Relaxed structures from a DFT study of a free-standing 0.77 nm diameter [001] nanowire of WSi2 (I4/mmm); 27 atoms per repeat

They can include metastable forms, forms that only their symmetry keeps from distorting, and reference structures, such as a clean host or a free molecule. Many lattices were held, and may come from another functional.

A wire (18 Si and 9 W atoms), relaxed in PBEsol:
27
Lattice="7.8023 0 0 0 17.4 0 0 -8.7 15.0688" pbc="T F F"
Si 2.608 4.35 4.356
Si 5.194 4.35 4.356
W 0 4.35 4.531
Si 1.277 2.743 5.928
Si 6.526 2.743 5.928
Si 1.277 5.957 5.928
Si 6.526 5.957 5.928
W 3.901 2.833 6.018
W 3.901 5.867 6.018
Si 2.608 1.172 7.534
Si 5.194 1.172 7.534
W 0 1.346 7.534
W 0 4.35 7.534
Si 2.571 4.35 7.534
Si 5.231 4.35 7.534
W 0 7.354 7.534
Si 2.608 7.528 7.534
Si 5.194 7.528 7.534
Si 1.277 2.743 9.141
Si 6.526 2.743 9.141
W 3.901 2.833 9.051
W 3.901 5.867 9.051
Si 1.277 5.957 9.141
Si 6.526 5.957 9.141
W 0 4.35 10.538
Si 2.608 4.35 10.713
Si 5.194 4.35 10.713

A wire (18 Si and 9 W atoms, spin-polarized), relaxed in r2SCAN:
27
Lattice="7.8023 0 0 0 17.4 0 0 -8.7 15.0688" pbc="T F F"
Si 2.61 4.35 4.364
Si 5.193 4.35 4.364
W 0 4.35 4.523
Si 1.272 2.747 5.931
Si 6.531 2.747 5.931
Si 1.272 5.953 5.931
Si 6.531 5.953 5.931
W 3.901 2.819 6.003
W 3.901 5.881 6.003
Si 2.61 1.179 7.534
Si 5.193 1.179 7.534
W 0 1.338 7.534
Si 5.215 4.35 7.534
W 0 4.35 7.534
Si 2.587 4.35 7.534
W 0 7.362 7.534
Si 2.61 7.521 7.534
Si 5.193 7.521 7.534
Si 1.272 2.747 9.138
Si 6.531 2.747 9.138
W 3.901 2.819 9.066
W 3.901 5.881 9.066
Si 1.272 5.953 9.138
Si 6.531 5.953 9.138
W 0 4.35 10.546
Si 2.61 4.35 10.705
Si 5.193 4.35 10.705
